Relaxed crystal structures

EuIrAgH6 (F-43m), relaxed in r2SCAN:
{"group": "F-43m", "cell": {"a": 7.218}, "sites": [["Eu", "4a", 0, 0, 0], ["Ir", "4c", 0.25, 0.25, 0.25], ["Ag", "4b", 0.5, 0.5, 0.5], ["H", "24g", 0.0181, 0.25, 0.25]]}

Eu2FeH6 (Fm-3m), relaxed in r2SCAN:
{"group": "Fm-3m", "cell": {"a": 7.264}, "sites": [["Eu", "8c", 0.25, 0.25, 0.25], ["Fe", "4a", 0, 0, 0], ["H", "24e", 0.2224, 0, 0]]}

VH2 (Fm-3m), relaxed in r2SCAN:
{"group": "Fm-3m", "cell": {"a": 4.187}, "sites": [["V", "4a", 0, 0, 0], ["H", "8c", 0.25, 0.25, 0.25]]}

TiCr2H6 (I4/mmm), relaxed in r2SCAN:
{"group": "I4/mmm", "cell": {"a": 3.122, "c": 12.833}, "sites": [["Ti", "2a", 0, 0, 0], ["Cr", "4e", 0, 0, 0.335], ["H", "4d", 0, 0.5, 0.25], ["H", "8g", 0, 0.5, 0.0859]]}

TiCr2H6 (I4/mmm), no spin, relaxed in r2SCAN:
{"group": "I4/mmm", "cell": {"a": 2.929, "c": 12.698}, "sites": [["Ti", "2a", 0, 0, 0], ["Cr", "4e", 0, 0, 0.3262], ["H", "4d", 0, 0.5, 0.25], ["H", "8g", 0, 0.5, 0.0949]]}

FeBe2H6 (P-31m), relaxed in r2SCAN:
{"group": "P-31m", "cell": {"a": 4.091, "c": 3.95}, "sites": [["Fe", "1a", 0, 0, 0], ["Be", "2d", "1/3", "2/3", 0.5], ["H", "6k", 0.3595, 0, 0.2709]]}

FeBe2H6 (P-31m), no spin, relaxed in r2SCAN:
{"group": "P-31m", "cell": {"a": 3.989, "c": 3.626}, "sites": [["Fe", "1a", 0, 0, 0], ["Be", "2d", "1/3", "2/3", 0.5], ["H", "6k", 0.3449, 0, 0.251]]}

LiFeAlH6 (R3), relaxed in r2SCAN:
{"group": "R3", "cell": {"a": 4.298, "c": 10.461}, "sites": [["Fe", "3a", 0, 0, 0], ["Al", "3a", 0, 0, 0.2446], ["Li", "3a", 0, 0, 0.7483], ["H", "9b", 0.1041, 0.3291, 0.0834], ["H", "9b", -0.1038, -0.3312, -0.0844]]}

TiV2H6 (I4/mmm), relaxed in r2SCAN:
{"group": "I4/mmm", "cell": {"a": 3.004, "c": 12.832}, "sites": [["Ti", "2a", 0, 0, 0], ["V", "4e", 0, 0, 0.3268], ["H", "4d", 0, 0.5, 0.25], ["H", "8g", 0, 0.5, 0.0908]]}

TiNbH6 (Pm-3), relaxed in r2SCAN:
{"group": "Pm-3", "cell": {"a": 3.629}, "sites": [["Ti", "1a", 0, 0, 0], ["Nb", "1b", 0.5, 0.5, 0.5], ["H", "6f", 0.2492, 0, 0.5]]}

TiFeH6 (F-43m), relaxed in r2SCAN:
{"group": "F-43m", "cell": {"a": 5.89}, "sites": [["Fe", "4c", 0.25, 0.25, 0.25], ["Ti", "4b", 0.5, 0.5, 0.5], ["H", "24g", -0.0119, 0.25, 0.25]]}

HfMnH7 (R3m), relaxed in r2SCAN:
{"group": "R3m", "cell": {"a": 4.442, "c": 10.75}, "sites": [["Hf", "3a", 0, 0, 0], ["Mn", "3a", 0, 0, 0.2565], ["H", "3a", 0, 0, 0.397], ["H", "9b", 0.1705, 0.8295, 0.8308], ["H", "9b", 0.1893, 0.8107, 0.3089]]}

ScFeH7 (R3m), relaxed in r2SCAN:
{"group": "R3m", "cell": {"a": 4.489, "c": 10.765}, "sites": [["Sc", "3a", 0, 0, 0], ["Fe", "3a", 0, 0, 0.2584], ["H", "3a", 0, 0, 0.3946], ["H", "9b", 0.176, 0.824, 0.8374], ["H", "9b", 0.181, 0.819, 0.3116]]}

ScMnH8 (P-42m), relaxed in r2SCAN:
{"group": "P-42m", "cell": {"a": 4.004, "c": 4.037}, "sites": [["Mn", "1a", 0, 0, 0], ["Sc", "1b", 0.5, 0.5, 0.5], ["H", "4n", 0.1651, 0.1651, 0.3049], ["H", "4n", 0.2641, 0.2641, -0.1119]]}

HfFeH6 (F-43m), relaxed in r2SCAN:
{"group": "F-43m", "cell": {"a": 6.15}, "sites": [["Fe", "4c", 0.25, 0.25, 0.25], ["Hf", "4b", 0.5, 0.5, 0.5], ["H", "24g", -0.0022, 0.25, 0.25]]}
